Relaxed structures from a DFT study of a Si dangling bond (backed by two Si and one Ge) near the interface of nitrided SiO2 on Si0.75Ge0.25(110) strained to Si

They can include metastable forms and reference structures, such as a clean host or a free molecule. Learned potentials proposed many of the starting structures, and made any amorphous part.

A periodic cell (Ge24H3N8O68Si131, charge -1), relaxed in r2SCAN:
234
Lattice="10.8886 0 0 0 11.5491 0 -0.7137 -0.4219 31.6983" pbc="T T T"
Si 1.35 7.776 0.509
Si 2.525 5.643 0.675
Si 7.764 1.773 0.861
Si 7.967 5.51 0.924
Si 6.694 7.49 0.899
Si 2.817 9.542 0.875
Si 6.548 11.342 0.92
Si 7.964 9.454 1.015
Si 1.244 11.35 0.983
Si 2.347 1.886 1.077
Si 6.517 3.698 1.142
Si 1.073 3.856 1.095
Ge 10.798 7.607 2.61
Si 9.317 1.781 2.713
Si 3.782 5.723 2.737
Si 9.32 5.696 2.826
Si 3.788 1.745 2.936
Si 10.599 3.756 2.945
Ge 5.311 7.536 2.859
Si 3.96 9.499 2.889
Si 9.347 9.513 2.892
Si 5.229 11.428 2.872
Si 10.721 11.417 2.884
Ge 5.104 3.743 2.996
Si 7.954 1.807 4.679
Si 2.501 5.675 4.72
Si 1.136 7.569 4.722
Si 1.146 3.757 4.802
Si 6.626 3.752 4.833
Si 7.988 5.682 4.785
Ge 2.523 9.495 4.801
Ge 7.974 9.503 4.844
Si 6.59 11.458 4.787
Ge 2.472 1.785 4.889
Si 6.606 7.553 4.853
Si 1.096 11.409 4.852
Ge 9.285 1.788 6.689
Si 3.889 5.658 6.662
Si 9.326 5.695 6.718
Si 10.688 7.599 6.694
Ge 3.914 1.814 6.838
Si 5.29 3.764 6.761
Ge 10.704 3.759 6.769
Si 5.239 7.582 6.759
Si 3.902 9.509 6.767
Si 9.319 9.495 6.811
Si 5.285 11.41 6.762
Si 10.665 11.397 6.769
Ge 2.529 5.664 8.646
Si 1.146 7.61 8.646
Si 7.95 1.799 8.687
Si 1.161 3.714 8.735
Si 6.603 3.719 8.693
Ge 7.964 5.673 8.679
Si 6.573 7.61 8.708
Si 2.546 9.489 8.693
Si 7.968 9.503 8.737
Ge 1.154 11.43 8.72
Si 6.616 11.421 8.708
Si 2.527 1.826 8.778
Si 9.309 1.797 10.624
Ge 5.238 3.739 10.65
Si 3.887 5.695 10.609
Si -0.162 7.635 10.625
Si 5.24 7.597 10.645
Si -0.215 -0.116 10.681
Ge 5.233 -0.127 10.683
Si 3.841 1.809 10.712
Si -0.181 3.688 10.654
Ge 9.373 5.669 10.666
Si 3.85 9.476 10.653
Si 9.327 9.514 10.666
Ge 2.496 5.672 12.544
Si 1.17 -0.123 12.59
Si 7.959 1.798 12.557
Si 1.148 3.694 12.59
Si 6.604 3.692 12.597
Ge 7.943 5.667 12.646
Si 1.131 7.635 12.597
Si 6.558 7.603 12.591
Si 2.536 9.521 12.604
Si 6.592 -0.088 12.667
Si 2.529 1.786 12.665
Ge 7.972 9.515 12.651
Si -0.236 3.736 14.479
Si 5.247 3.662 14.501
Ge 3.939 5.65 14.51
Si -0.218 7.601 14.541
Si 5.263 7.645 14.537
Si 3.911 9.563 14.534
Ge -0.172 -0.132 14.563
Si 3.868 1.765 14.629
Ge 9.263 1.806 14.553
Si 9.345 5.667 14.58
Si 9.323 9.504 14.635
Si 5.306 -0.109 14.661
Si 1.084 3.723 16.385
Si 6.569 3.663 16.409
Si 2.481 5.589 16.373
Ge 1.279 7.626 16.41
Si 6.674 7.668 16.42
Si 2.414 1.817 16.514
Ge 7.907 5.641 16.511
Si 2.574 9.612 16.457
Si 1.084 -0.123 16.591
Si 8.076 9.527 16.643
Si 6.614 -0.165 16.684
Ge 8.015 1.797 16.672
Si 3.919 5.648 18.169
Si 5.215 7.574 18.204
Si -0.227 3.665 18.315
Si 5.218 3.729 18.294
Si 9.457 5.665 18.305
Si 3.749 1.795 18.443
Si -0.031 7.513 18.36
Si -0.323 0.041 18.54
Si 3.801 9.396 18.453
Si 5.085 -0.097 18.554
Si 9.497 9.427 18.603
Si 9.148 1.893 18.782
O 0.937 3.958 19.499
O 6.32 4.048 19.517
O 3.2 5.859 19.64
O 5.951 7.462 19.675
O 2.75 8.916 19.654
O 0.74 0.238 19.8
O 9.061 5.934 19.918
N 0.648 7.1 19.97
O 8.628 9.052 19.974
O 5.619 0.394 20.093
N 3.161 1.442 20.11
Si 1.847 8.078 20.733
Si 1.659 1.058 20.83
Si 10.283 6.343 20.941
Si 4.616 1.299 21.041
Si 1.047 3.91 21.116
Si 6.003 4.057 21.111
Si 3.441 5.691 21.234
O 4.977 2.848 21.339
Si 5.914 7.146 21.253
O 0.902 2.344 21.505
N 5.184 5.562 21.542
Si 8.547 8.468 21.487
O 2.511 4.427 21.643
O 1.102 9.243 21.596
O 7.42 7.334 21.737
N -0.214 4.889 21.803
O 7.34 3.603 21.927
N 2.815 7.171 21.902
O 9.834 7.572 21.917
O 2.012 0.119 22.092
O 5.138 8.313 22.085
O 8.304 9.761 22.41
O 4.661 0.666 22.526
O 8.244 0.915 22.54
Si 1.711 10.231 22.71
Si 7.813 2.442 22.982
Si 3.801 8.135 22.977
O 3.075 9.55 23.265
Si 8.045 11.037 23.338
Si 10.019 4.507 23.356
O 9.187 3.105 23.567
Si 5.517 0.776 23.891
O 6.486 2.122 23.933
O 9 5.664 23.855
O 0.665 10.432 23.897
O 6.536 11.057 23.947
O 0.483 4.472 24.269
O 4.231 7.574 24.447
O 9.053 10.88 24.59
O 6.756 6.854 24.717
O 4.427 0.697 25.103
Si 8.168 6.17 25.149
Si -0.336 10.633 25.113
Si 5.335 6.988 25.478
Si 0.929 5.195 25.63
O 0.797 6.832 25.596
O 4.83 5.529 25.907
O 9.05 7.316 25.875
O 0.061 0.411 25.961
O 2.396 4.649 26.056
H 7.885 5.053 26.058
O -0.199 9.319 26.064
Si -0.362 7.733 26.347
Si 4.147 -0.06 26.503
O 4.967 10.119 26.5
O -0.231 4.773 26.686
Si 3.836 4.693 26.83
O 5.555 7.743 26.913
O 2.618 11.081 26.917
O 4.646 3.297 27.046
Si -0.427 0.808 27.447
O 8.972 0.171 27.6
Si 5.624 9.185 27.629
O 4.741 0.815 27.719
O -0.436 2.389 27.698
O -0.26 7.458 27.943
O 7.148 9.686 27.851
Si -0.175 3.938 28.049
Si 4.85 2.301 28.309
O 3.59 5.329 28.308
Si 1.903 10.744 28.348
O 0.617 0.151 28.508
O 1.503 9.197 28.601
Si 8.209 10.668 28.56
O 1.281 4.165 28.693
O 9.623 4.544 29.079
O 4.813 9.23 29.064
O 6.207 2.295 29.192
Si 0.707 7.885 29.159
O 9.352 9.736 29.22
O 3.639 2.699 29.286
Si 2.331 5.221 29.333
O 1.775 6.721 29.452
O 2.967 11.062 29.546
O 7.443 -0.008 29.684
O 8.612 2.387 29.979
Si 7.266 1.528 30.183
Si 4.007 10.017 30.25
Si 9.146 3.834 30.449
H 2.706 0.979 30.729
N -0.094 8.035 30.692
Si 3.434 3.101 30.838
Si 9.683 9.35 30.75
N 2.654 4.65 30.919
O 8.095 4.796 31.213
O 3.133 9.071 31.247
O 4.984 10.897 31.187
N 2.623 1.735 31.403
O -0.492 3.498 31.39
H 5.084 7.106 31.406
O 8.292 8.941 31.44
O 4.883 3.346 31.488
O -0.561 10.669 31.453

A periodic cell (Ge24H3N8O68Si131, charge +1), relaxed in r2SCAN:
234
Lattice="10.8886 0 0 0 11.5491 0 -0.7137 -0.4219 31.6983" pbc="T T T"
Si 1.347 7.776 0.51
Si 2.519 5.643 0.674
Si 7.763 1.777 0.864
Si 7.954 5.516 0.918
Si 6.681 7.494 0.896
Si 2.809 9.546 0.877
Si 6.546 11.348 0.92
Si 7.954 9.456 1.013
Si 1.234 11.35 0.982
Si 2.332 1.887 1.075
Si 6.511 3.699 1.14
Si 1.065 3.861 1.094
Ge 10.789 7.611 2.606
Si 9.312 1.785 2.713
Si 3.776 5.726 2.736
Si 9.311 5.701 2.822
Si 3.78 1.749 2.932
Si 10.588 3.761 2.945
Ge 5.302 7.541 2.857
Si 3.955 9.505 2.89
Si 9.339 9.516 2.89
Si 5.221 11.434 2.871
Si 10.71 11.42 2.883
Ge 5.095 3.747 2.993
Si 7.943 1.812 4.675
Si 2.491 5.681 4.716
Si 1.127 7.574 4.715
Si 1.139 3.762 4.796
Si 6.618 3.757 4.826
Si 7.978 5.687 4.778
Si 6.598 7.559 4.849
Ge 2.513 9.5 4.795
Ge 7.963 9.508 4.839
Si 1.088 11.413 4.847
Si 6.582 11.464 4.784
Ge 2.461 1.789 4.883
Ge 9.279 1.793 6.679
Si 3.881 5.664 6.653
Si 9.319 5.701 6.707
Si 10.677 7.605 6.686
Ge 3.904 1.82 6.829
Si 5.277 3.769 6.75
Ge 10.694 3.764 6.761
Si 5.229 7.588 6.752
Si 3.893 9.514 6.758
Si 9.309 9.5 6.804
Si 5.273 11.415 6.755
Si 10.653 11.401 6.762
Ge 2.518 5.671 8.634
Si 1.136 7.616 8.635
Ge 1.147 -0.113 8.708
Si 7.939 1.804 8.672
Si 1.154 3.721 8.722
Si 6.593 3.723 8.679
Ge 7.95 5.678 8.665
Si 6.563 7.616 8.7
Si 2.535 9.494 8.683
Si 7.958 9.508 8.73
Si 6.608 11.426 8.697
Si 2.517 1.831 8.769
Si 9.306 1.801 10.602
Si -0.193 3.695 10.641
Ge 5.223 3.744 10.631
Si 3.879 5.701 10.59
Ge 9.361 5.676 10.648
Si -0.171 7.637 10.614
Si 5.231 7.601 10.638
Si 3.841 9.481 10.641
Si -0.224 -0.114 10.667
Ge 5.221 -0.125 10.671
Si 3.833 1.813 10.701
Si 9.32 9.517 10.655
Si 7.927 1.801 12.516
Ge 2.488 5.679 12.526
Si 1.168 -0.119 12.572
Si 1.149 3.698 12.566
Si 6.586 3.706 12.577
Ge 7.934 5.672 12.631
Si 1.121 7.637 12.585
Si 6.545 7.612 12.585
Si 2.527 9.517 12.594
Ge 7.965 9.516 12.64
Si 6.577 -0.094 12.656
Si 2.524 1.788 12.659
Ge -0.177 -0.157 14.548
Ge 9.304 1.807 14.455
Si 5.232 3.672 14.481
Si -0.236 3.757 14.461
Ge 3.929 5.662 14.487
Si -0.213 7.599 14.538
Si 5.259 7.649 14.54
Si 3.888 9.567 14.527
Si 5.289 -0.116 14.647
Si 3.864 1.769 14.622
Si 9.333 5.681 14.566
Si 9.311 9.489 14.628
Si 1.133 3.74 16.324
Si 6.53 3.712 16.401
Si 2.517 5.616 16.384
Ge 1.271 7.628 16.417
Si 6.662 7.665 16.433
Si 2.434 1.825 16.532
Ge 7.898 1.776 16.499
Ge 7.918 5.643 16.505
Si 2.581 9.598 16.476
Si 1.096 -0.104 16.558
Si 8.078 9.514 16.641
Si 6.575 -0.219 16.682
Si 9.536 1.867 18.154
Si 3.931 5.641 18.203
Si 5.228 7.566 18.234
Si 5.226 3.713 18.319
Si -0.121 3.83 18.301
Si 9.422 5.73 18.333
Si 0.005 7.512 18.396
Si 3.747 1.788 18.468
Si 3.799 9.386 18.477
Si -0.242 -0.112 18.59
Si 5.076 -0.103 18.573
Si 9.459 9.361 18.622
O 0.974 3.973 19.522
O 6.357 3.996 19.521
O 3.196 5.836 19.661
O 5.973 7.466 19.693
O 2.741 8.902 19.658
O 0.732 0.219 19.854
O 9.061 5.934 19.947
N 0.656 7.093 19.999
O 8.617 9.031 19.997
O 5.642 0.414 20.085
N 3.167 1.416 20.126
Si 1.86 8.073 20.77
Si 1.676 1.049 20.875
Si 10.288 6.342 20.98
Si 4.631 1.293 21.063
Si 6.02 4.04 21.123
Si 1.059 3.916 21.159
O 4.966 2.851 21.33
Si 3.455 5.682 21.26
Si 5.927 7.139 21.276
O 0.893 2.341 21.493
N 5.202 5.548 21.533
Si 8.546 8.463 21.53
O 1.118 9.249 21.611
O 2.525 4.417 21.672
N -0.218 4.878 21.816
O 7.434 7.314 21.756
O 7.356 3.563 21.917
N 2.833 7.164 21.919
O 9.847 7.58 21.939
O 2.02 0.119 22.132
O 5.146 8.304 22.094
O 8.296 9.77 22.413
O 4.683 0.656 22.534
O 8.249 0.91 22.549
Si 1.719 10.223 22.751
Si 7.818 2.43 23.017
Si 3.819 8.13 23.01
O 3.092 9.546 23.276
Si 10.02 4.505 23.393
Si 8.05 11.036 23.367
O 9.193 3.099 23.584
Si 5.518 0.768 23.922
O 6.485 2.118 23.949
O 8.993 5.66 23.86
O 0.665 10.418 23.92
O 6.541 11.055 23.967
O 0.498 4.481 24.271
O 4.244 7.562 24.463
O 9.064 10.87 24.601
O 6.763 6.852 24.727
O 4.415 0.686 25.11
Si -0.329 10.631 25.148
Si 8.174 6.172 25.17
Si 5.349 6.979 25.507
Si 0.943 5.199 25.646
O 0.807 6.834 25.6
O 4.843 5.518 25.917
O 9.063 7.32 25.873
O 0.062 0.42 25.972
O 2.408 4.649 26.056
H 7.896 5.05 26.074
O -0.191 9.318 26.089
Si -0.351 7.729 26.365
Si 4.137 -0.07 26.52
O 4.954 10.107 26.503
O -0.231 4.772 26.681
Si 3.844 4.686 26.843
O 5.564 7.739 26.931
O 2.606 11.078 26.924
O 4.647 3.287 27.051
Si -0.429 0.817 27.463
O 8.972 0.172 27.603
Si 5.623 9.188 27.641
O 4.742 0.807 27.725
O -0.439 2.398 27.703
O 7.144 9.698 27.849
O -0.251 7.442 27.954
Si -0.177 3.947 28.055
Si 4.846 2.293 28.318
O 3.594 5.329 28.315
Si 1.895 10.747 28.36
O 0.613 0.158 28.521
O 1.494 9.201 28.612
Si 8.209 10.67 28.565
O 1.28 4.181 28.691
O 9.619 4.556 29.08
O 4.812 9.232 29.073
O 6.2 2.29 29.203
Si 0.71 7.884 29.172
O 9.348 9.729 29.221
O 3.63 2.695 29.287
Si 2.334 5.227 29.34
O 1.787 6.73 29.47
O 2.964 11.065 29.552
O 7.449 -0.007 29.695
O 8.608 2.397 29.977
Si 7.269 1.53 30.186
Si 4.005 10.022 30.257
Si 9.137 3.846 30.448
H 2.696 0.976 30.733
N -0.099 8.033 30.7
Si 3.426 3.097 30.839
Si 9.675 9.346 30.752
N 2.649 4.648 30.925
O 8.084 4.806 31.212
O 4.98 10.906 31.192
O 3.131 9.077 31.257
N 2.612 1.732 31.406
O -0.506 3.51 31.396
H 5.063 7.111 31.409
O 8.286 8.936 31.445
O 4.875 3.339 31.492
O -0.573 10.667 31.457

A periodic cell (Ge24H3N8O68Si131, charge +3), relaxed in r2SCAN:
234
Lattice="10.8886 0 0 0 11.5491 0 -0.7137 -0.4219 31.6983" pbc="T T T"
Si 1.351 7.769 0.482
Si 2.537 5.629 0.653
Si 7.777 1.762 0.851
Si 7.957 5.505 0.896
Si 6.674 7.486 0.885
Si 2.821 9.533 0.862
Si 6.545 11.348 0.907
Si 7.954 9.442 0.999
Si 1.226 11.337 0.971
Si 2.328 1.874 1.052
Si 6.517 3.685 1.129
Si 1.062 3.861 1.075
Ge 10.798 7.599 2.585
Si 9.303 1.779 2.706
Si 3.781 5.716 2.724
Si 9.315 5.698 2.801
Ge 5.306 7.524 2.849
Si 3.77 1.752 2.92
Si 10.597 3.741 2.934
Si 3.946 9.501 2.889
Si 9.333 9.509 2.883
Si 5.223 11.419 2.866
Si 10.714 11.403 2.88
Ge 5.109 3.727 2.991
Si 7.949 1.796 4.676
Si 2.5 5.664 4.702
Si 1.119 7.571 4.697
Si 1.129 3.765 4.79
Si 6.615 3.753 4.827
Si 7.987 5.669 4.755
Si 6.595 7.56 4.844
Ge 2.518 9.482 4.794
Ge 7.97 9.494 4.832
Si 1.081 11.411 4.847
Si 6.571 11.464 4.785
Ge 2.466 1.772 4.881
Ge 9.271 1.79 6.685
Si 3.87 5.664 6.651
Si 9.307 5.703 6.7
Si 10.684 7.585 6.675
Ge 3.897 1.821 6.832
Ge 10.693 3.746 6.76
Si 5.278 3.757 6.753
Si 5.235 7.57 6.75
Si 3.887 9.511 6.763
Si 9.306 9.5 6.806
Si 5.273 11.4 6.758
Si 10.66 11.385 6.769
Ge 2.519 5.658 8.636
Si 1.124 7.617 8.639
Ge 1.141 -0.113 8.719
Si 7.94 1.793 8.679
Si 1.142 3.724 8.729
Si 6.586 3.725 8.683
Ge 7.955 5.665 8.665
Si 6.557 7.618 8.706
Si 2.537 9.479 8.689
Si 7.961 9.495 8.732
Si 6.597 11.428 8.705
Si 2.518 1.818 8.774
Si 9.297 1.801 10.612
Si -0.197 3.686 10.649
Ge 5.225 3.733 10.64
Si 3.87 5.703 10.6
Si -0.174 7.627 10.621
Si 5.233 7.592 10.645
Si -0.225 -0.123 10.679
Ge 5.22 -0.137 10.681
Si 3.825 1.816 10.713
Ge 9.352 5.677 10.658
Si 3.831 9.481 10.653
Si 9.311 9.519 10.667
Si 7.922 1.795 12.524
Ge 2.486 5.672 12.537
Si 1.161 -0.118 12.586
Si 1.139 3.7 12.578
Si 6.58 3.709 12.592
Ge 7.933 5.667 12.642
Si 1.115 7.638 12.595
Si 6.54 7.611 12.596
Si 2.523 9.512 12.606
Si 6.569 -0.092 12.669
Si 2.52 1.784 12.671
Ge 7.961 9.509 12.651
Ge 9.292 1.808 14.47
Si 5.226 3.668 14.494
Si -0.246 3.755 14.47
Ge 3.922 5.663 14.503
Si -0.215 7.595 14.549
Si 3.882 9.565 14.539
Ge -0.182 -0.16 14.558
Si 3.855 1.77 14.636
Si 9.326 5.683 14.58
Si 5.255 7.645 14.552
Si 9.305 9.491 14.641
Si 5.282 -0.119 14.659
Si 1.121 3.737 16.334
Si 6.522 3.717 16.414
Si 2.508 5.612 16.399
Ge 1.264 7.629 16.43
Si 6.656 7.667 16.443
Si 2.429 1.823 16.544
Ge 7.883 1.775 16.5
Ge 7.911 5.644 16.518
Si 2.578 9.594 16.486
Si 1.092 -0.105 16.567
Si 6.565 -0.221 16.693
Si 8.075 9.512 16.653
Si 9.566 1.862 18.118
Si 3.925 5.641 18.218
Si 5.226 7.565 18.249
Si 5.224 3.712 18.336
Si -0.123 3.841 18.32
Si 9.411 5.736 18.349
Si 0.003 7.509 18.413
Si 3.741 1.792 18.483
Si 3.793 9.384 18.491
Si -0.242 -0.124 18.606
Si 5.07 -0.105 18.588
Si 9.451 9.355 18.64
O 0.977 3.973 19.527
O 6.359 4.003 19.524
O 3.19 5.833 19.669
O 5.978 7.465 19.698
O 2.729 8.894 19.654
O 0.732 0.221 19.858
O 9.051 5.936 19.956
N 0.65 7.09 20.007
O 8.611 9.028 20.007
O 5.642 0.421 20.086
N 3.165 1.412 20.13
Si 1.855 8.07 20.783
Si 1.674 1.048 20.887
Si 10.281 6.341 20.995
Si 4.631 1.296 21.073
Si 6.022 4.043 21.133
Si 1.059 3.917 21.17
O 4.96 2.857 21.319
Si 3.454 5.682 21.273
Si 5.925 7.142 21.287
O 0.889 2.34 21.494
N 5.201 5.551 21.535
Si 8.542 8.465 21.548
O 1.116 9.253 21.612
O 2.525 4.414 21.678
N -0.223 4.874 21.816
O 7.432 7.315 21.765
O 7.357 3.558 21.919
N 2.83 7.163 21.925
O 9.846 7.582 21.946
O 2.025 0.116 22.134
O 5.138 8.31 22.09
O 8.296 9.775 22.421
O 4.684 0.658 22.537
O 8.249 0.909 22.56
Si 1.715 10.223 22.759
Si 7.817 2.429 23.027
Si 3.817 8.132 23.017
O 3.086 9.544 23.285
Si 10.02 4.5 23.4
Si 8.048 11.037 23.383
O 9.191 3.099 23.592
Si 5.517 0.771 23.929
O 9.002 5.663 23.864
O 0.655 10.425 23.917
O 6.48 2.122 23.954
O 6.537 11.056 23.977
O 0.509 4.472 24.26
O 4.249 7.558 24.464
O 9.057 10.862 24.619
O 6.772 6.856 24.726
O 4.409 0.69 25.112
Si 8.18 6.173 25.173
Si -0.33 10.629 25.153
Si 5.357 6.974 25.503
Si 0.953 5.195 25.632
O 0.817 6.83 25.585
O 4.854 5.511 25.909
O 9.072 7.32 25.878
O 0.063 0.416 25.979
O 2.414 4.643 26.053
H 7.901 5.052 26.078
O -0.177 9.316 26.095
Si -0.338 7.724 26.353
Si 4.135 -0.074 26.515
O 4.937 10.094 26.494
O -0.221 4.769 26.668
Si 3.853 4.68 26.829
O 5.566 7.729 26.933
O 2.603 11.089 26.93
O 4.653 3.279 27.041
Si -0.428 0.818 27.465
O 8.969 0.182 27.611
Si 5.619 9.182 27.627
O 4.756 0.792 27.725
O -0.433 2.398 27.713
O 7.136 9.704 27.838
O -0.223 7.425 27.945
Si -0.174 3.95 28.04
Si 4.853 2.283 28.3
O 3.603 5.322 28.306
Si 1.892 10.752 28.359
O 0.605 0.153 28.532
O 1.505 9.203 28.627
Si 8.206 10.666 28.552
O 1.272 4.193 28.701
O 9.613 4.559 29.062
O 4.816 9.233 29.07
O 6.204 2.288 29.2
Si 0.728 7.876 29.159
O 9.34 9.716 29.209
O 3.636 2.682 29.275
Si 2.344 5.23 29.325
O 1.809 6.734 29.497
O 2.959 11.07 29.56
O 7.456 -0.02 29.703
O 8.615 2.39 29.988
Si 7.275 1.522 30.162
Si 4.009 10.027 30.241
Si 9.132 3.852 30.424
H 2.662 0.974 30.7
N -0.098 8.021 30.691
Si 9.671 9.329 30.732
Si 3.426 3.083 30.818
N 2.666 4.64 30.916
O 8.073 4.809 31.191
O 4.984 10.907 31.188
O 3.149 9.081 31.262
N 2.596 1.724 31.386
O -0.517 3.538 31.394
H 5.051 7.085 31.404
O 8.287 8.917 31.442
O 4.869 3.301 31.498
O -0.579 10.644 31.458

A periodic cell (Ge24H3N8O68Si131, net moment 1 μB), relaxed in r2SCAN:
234
Lattice="10.8886 0 0 0 11.5491 0 -0.7137 -0.4219 31.6983" pbc="T T T"
Si 1.35 7.775 0.509
Si 2.523 5.642 0.673
Si 7.765 1.774 0.86
Si 7.964 5.512 0.92
Si 6.69 7.491 0.896
Si 2.815 9.542 0.874
Si 6.549 11.344 0.918
Si 7.961 9.454 1.012
Si 1.243 11.349 0.981
Si 2.344 1.886 1.075
Si 6.517 3.698 1.14
Si 1.071 3.856 1.093
Ge 10.796 7.608 2.607
Si 9.316 1.782 2.711
Si 3.781 5.723 2.735
Si 9.318 5.697 2.823
Si 3.787 1.746 2.932
Si 10.596 3.757 2.943
Ge 5.309 7.537 2.856
Si 3.96 9.5 2.887
Si 9.345 9.513 2.889
Si 5.228 11.43 2.87
Si 10.718 11.417 2.881
Ge 5.102 3.744 2.993
Si 7.951 1.808 4.675
Si 2.498 5.677 4.716
Si 1.133 7.571 4.717
Si 1.144 3.758 4.797
Si 6.625 3.753 4.828
Si 7.986 5.683 4.78
Si 6.605 7.555 4.848
Ge 2.52 9.497 4.795
Ge 7.971 9.504 4.839
Si 1.095 11.41 4.848
Si 6.589 11.46 4.783
Ge 2.469 1.786 4.884
Ge 9.284 1.79 6.682
Si 3.887 5.66 6.656
Si 9.325 5.697 6.712
Si 10.685 7.601 6.688
Ge 3.912 1.816 6.831
Si 5.286 3.765 6.754
Ge 10.701 3.762 6.763
Si 5.236 7.584 6.752
Si 3.9 9.51 6.76
Si 9.316 9.497 6.805
Si 5.281 11.412 6.756
Si 10.661 11.398 6.763
Ge 2.526 5.667 8.637
Si 1.143 7.612 8.639
Ge 1.153 -0.117 8.712
Si 7.946 1.801 8.676
Si 1.16 3.716 8.726
Si 6.6 3.721 8.684
Ge 7.959 5.675 8.67
Si 6.57 7.612 8.701
Si 2.542 9.491 8.685
Si 7.964 9.505 8.73
Si 6.613 11.423 8.7
Si 2.524 1.828 8.77
Si 9.309 1.799 10.61
Si -0.185 3.691 10.644
Ge 5.233 3.741 10.639
Si 3.884 5.697 10.598
Si -0.166 7.636 10.617
Si 5.237 7.599 10.638
Si 3.847 9.478 10.644
Si -0.218 -0.115 10.671
Ge 5.228 -0.126 10.673
Si 3.839 1.811 10.705
Ge 9.37 5.671 10.655
Si 9.325 9.516 10.657
Si 7.946 1.798 12.532
Ge 2.491 5.676 12.531
Si 1.169 -0.122 12.581
Si 1.147 3.695 12.577
Si 6.598 3.698 12.586
Ge 7.941 5.669 12.635
Si 1.125 7.636 12.588
Si 6.556 7.605 12.582
Si 2.531 9.519 12.594
Ge 7.97 9.515 12.642
Si 6.586 -0.092 12.657
Si 2.526 1.788 12.659
Ge 9.284 1.805 14.501
Si -0.237 3.748 14.468
Si 5.236 3.669 14.485
Ge 3.935 5.66 14.492
Si -0.215 7.6 14.537
Si 5.264 7.648 14.529
Si 3.903 9.56 14.523
Ge -0.174 -0.146 14.555
Si 5.294 -0.114 14.646
Si 3.865 1.767 14.623
Si 9.34 5.674 14.57
Si 9.317 9.496 14.628
Si 1.114 3.734 16.349
Si 6.538 3.696 16.403
Si 2.505 5.604 16.374
Ge 1.276 7.624 16.411
Si 6.665 7.667 16.421
Si 2.422 1.818 16.52
Ge 7.931 1.79 16.546
Ge 7.911 5.647 16.505
Si 2.588 9.598 16.461
Si 1.104 -0.129 16.569
Si 8.076 9.52 16.638
Si 6.588 -0.197 16.675
Si 3.925 5.647 18.187
Si 5.225 7.57 18.219
Si 5.216 3.722 18.307
Si -0.157 3.784 18.298
Si 9.433 5.71 18.32
Si 9.369 1.88 18.418
Si -0.01 7.515 18.377
Si 3.747 1.791 18.451
Si 3.805 9.388 18.465
Si -0.256 -0.067 18.553
Si 5.079 -0.1 18.559
Si 9.474 9.388 18.611
O 0.963 3.98 19.509
O 6.34 4.008 19.517
O 3.196 5.854 19.651
O 5.976 7.455 19.679
O 2.744 8.912 19.654
O 0.738 0.219 19.83
O 9.056 5.941 19.935
N 0.651 7.1 19.985
O 8.62 9.041 19.985
O 5.637 0.414 20.081
N 3.166 1.426 20.115
Si 1.854 8.078 20.751
Si 1.669 1.052 20.85
Si 4.625 1.297 21.049
Si 10.286 6.346 20.96
Si 1.055 3.917 21.135
Si 6.011 4.046 21.114
Si 3.448 5.689 21.246
O 4.968 2.85 21.338
Si 5.925 7.141 21.261
O 0.895 2.344 21.486
N 5.195 5.554 21.533
Si 8.547 8.466 21.509
O 1.112 9.249 21.604
O 2.519 4.424 21.658
N -0.217 4.884 21.807
O 7.428 7.325 21.752
O 7.35 3.578 21.914
N 2.824 7.169 21.91
O 9.842 7.578 21.929
O 2.015 0.125 22.115
O 5.142 8.309 22.079
O 8.302 9.768 22.409
O 4.678 0.655 22.523
O 8.247 0.914 22.538
Si 1.719 10.229 22.731
Si 7.816 2.436 22.999
Si 3.813 8.135 22.989
O 3.09 9.552 23.265
Si 10.021 4.507 23.373
Si 8.051 11.039 23.351
O 9.19 3.103 23.574
Si 5.518 0.77 23.903
O 6.485 2.119 23.939
O 8.997 5.662 23.855
O 0.672 10.424 23.911
O 6.543 11.057 23.956
O 0.492 4.477 24.267
O 4.243 7.572 24.45
O 9.063 10.88 24.591
O 6.761 6.852 24.72
O 4.42 0.689 25.101
Si -0.329 10.633 25.13
Si 8.172 6.17 25.158
Si 5.344 6.985 25.489
Si 0.937 5.198 25.637
O 0.802 6.833 25.596
O 4.836 5.526 25.908
O 9.057 7.317 25.873
O 0.065 0.416 25.966
O 2.403 4.65 26.053
H 7.892 5.05 26.063
O -0.197 9.319 26.075
Si -0.356 7.731 26.355
Si 4.142 -0.066 26.508
O 4.966 10.115 26.499
O -0.23 4.772 26.681
Si 3.841 4.691 26.834
O 5.562 7.742 26.919
O 2.613 11.074 26.917
O 4.649 3.295 27.046
Si -0.425 0.813 27.455
O 8.976 0.171 27.599
Si 5.627 9.187 27.633
O 4.738 0.814 27.717
O -0.436 2.394 27.699
O 7.15 9.691 27.847
O -0.254 7.449 27.947
Si -0.174 3.943 28.051
Si 4.848 2.298 28.311
O 3.594 5.33 28.308
Si 1.902 10.744 28.352
O 0.62 0.156 28.514
O 1.499 9.198 28.605
Si 8.212 10.668 28.561
O 1.283 4.173 28.689
O 9.624 4.551 29.079
O 4.816 9.231 29.066
O 6.204 2.29 29.194
Si 0.71 7.884 29.164
O 9.353 9.732 29.219
O 3.636 2.7 29.284
Si 2.335 5.224 29.334
O 1.783 6.724 29.459
O 2.969 11.062 29.546
O 7.448 -0.007 29.687
O 8.609 2.393 29.973
Si 7.269 1.529 30.182
Si 4.008 10.018 30.252
Si 9.144 3.839 30.447
H 2.699 0.977 30.727
N -0.094 8.033 30.695
Si 9.682 9.348 30.75
Si 3.432 3.099 30.837
N 2.653 4.648 30.92
O 8.093 4.801 31.212
O 3.134 9.072 31.249
O 4.984 10.9 31.188
N 2.622 1.732 31.403
O -0.497 3.499 31.39
H 5.077 7.107 31.405
O 8.291 8.939 31.44
O 4.881 3.343 31.488
O -0.563 10.668 31.453
